Relaxed structures: P63/mmc Ti(0001) on Fm-3m Ir2P(111)

7 cells of Ti(0001) on 4 of Ir2P(111), with [1-540] along [10-1]; the film is strained by +0.9% and +0.9% in the plane and −0.5% along its normal. The learned potential PET-MAD placed the film on the substrate, for up to three pairs of terminations. DFT then relaxed up to 6 Å on each side of the interface, with the rest of the substrate held and the rest of the film rigid, and the same atoms of each slab alone.

The interface (Ir32P16Ti35), relaxed in r2SCAN+rVV10:
83
Lattice="7.822 0 0 -3.911 6.774 0 0 0 35.84" pbc="T T F"
Ir 0.003 2.253 6.916
Ir 3.914 2.253 6.916
Ir -1.952 5.641 6.916
Ir 1.959 5.641 6.916
P -1.952 3.384 7.575
P 1.959 3.384 7.575
P -3.907 6.771 7.575
P 0.004 6.771 7.575
Ir 1.959 1.127 8.476
Ir 5.87 1.127 8.476
Ir 0.003 4.514 8.476
Ir 3.914 4.514 8.476
Ir -1.954 3.386 10.017
Ir 1.957 3.386 10.017
Ir -3.91 6.773 10.017
Ir 0.001 6.773 10.017
P 1.956 1.13 10.835
P 5.867 1.13 10.835
P 0.001 4.517 10.835
P 3.911 4.517 10.835
Ir 0 2.258 11.626
Ir 3.911 2.258 11.626
Ir -1.956 5.645 11.626
Ir 1.956 5.645 11.626
Ir 1.956 1.129 13.219
Ir 5.869 1.126 13.237
Ir 0.003 4.519 13.238
Ir 3.908 4.518 13.238
P -0.005 2.263 14.015
P 3.916 2.262 14.015
P -1.956 5.64 14.015
P 1.956 5.646 14.024
Ir 0.018 0.008 14.833
Ir 3.897 0.013 14.832
Ir 1.954 3.368 14.834
Ir -1.955 3.387 14.866
Ir 1.952 5.648 16.416
Ir -0.013 2.244 16.47
Ir 3.9 2.277 16.469
Ir -1.938 5.648 16.466
P 3.919 0.053 17.197
P 1.906 3.372 17.198
P -3.875 6.742 17.194
P -1.957 3.39 17.265
Ir 5.904 1.101 18.032
Ir 3.863 4.499 18.03
Ir 0.004 4.571 18.029
Ir 1.951 1.131 18.07
Ti -0.393 2.8 19.743
Ti 4.581 2.332 19.75
Ti -2.227 5.029 19.752
Ti 7.151 0.013 19.866
Ti 2.307 3.976 19.871
Ti 0.336 6.174 19.874
Ti 1.958 1.134 20.386
Ti 5.287 0.528 22.139
Ti -1.948 3.39 22.121
Ti 0.82 4.311 22.134
Ti 3.689 5.328 22.133
Ti 0.162 1.503 22.27
Ti 3.184 2.504 22.269
Ti -1.373 6.165 22.269
Ti 6.989 0.164 24.471
Ti 1.96 1.132 24.471
Ti 4.754 2.1 24.471
Ti -0.275 3.067 24.471
Ti 2.519 4.035 24.471
Ti -2.509 5.003 24.471
Ti 0.284 5.97 24.471
Ti 5.313 0.483 26.817
Ti 0.284 1.451 26.817
Ti 3.078 2.419 26.817
Ti -1.951 3.387 26.817
Ti 0.843 4.354 26.817
Ti 3.637 5.322 26.817
Ti -1.392 6.29 26.817
Ti 6.986 0.159 28.977
Ti 1.957 1.127 28.977
Ti 4.751 2.095 28.977
Ti -0.278 3.062 28.977
Ti 2.516 4.03 28.977
Ti -2.512 4.998 28.977
Ti 0.281 5.966 28.977

The strained slab of P63/mmc Ti(0001) alone (Ti35), relaxed in r2SCAN+rVV10:
35
Lattice="7.822 0 0 -3.911 6.774 0 0 0 22.4" pbc="T T F"
Ti 6.989 0.165 6.717
Ti 1.961 1.131 6.719
Ti 4.754 2.097 6.718
Ti -0.274 3.066 6.718
Ti 2.518 4.034 6.72
Ti -2.507 5 6.72
Ti 0.286 5.969 6.716
Ti 5.315 0.485 8.857
Ti 0.286 1.454 8.857
Ti 3.08 2.422 8.857
Ti -1.95 3.387 8.858
Ti 0.842 4.358 8.858
Ti 3.638 5.327 8.856
Ti -1.388 6.293 8.857
Ti 6.99 0.161 11.2
Ti 1.962 1.129 11.2
Ti 4.755 2.097 11.2
Ti -0.273 3.065 11.2
Ti 2.52 4.032 11.2
Ti -2.508 5 11.2
Ti 0.285 5.968 11.2
Ti 5.314 0.481 13.546
Ti 0.286 1.448 13.546
Ti 3.079 2.416 13.546
Ti -1.949 3.384 13.546
Ti 0.844 4.352 13.546
Ti 3.638 5.319 13.546
Ti -1.391 6.287 13.546
Ti 6.987 0.157 15.706
Ti 1.959 1.124 15.706
Ti 4.752 2.092 15.706
Ti -0.276 3.06 15.706
Ti 2.517 4.027 15.706
Ti -2.511 4.995 15.706
Ti 0.282 5.963 15.706
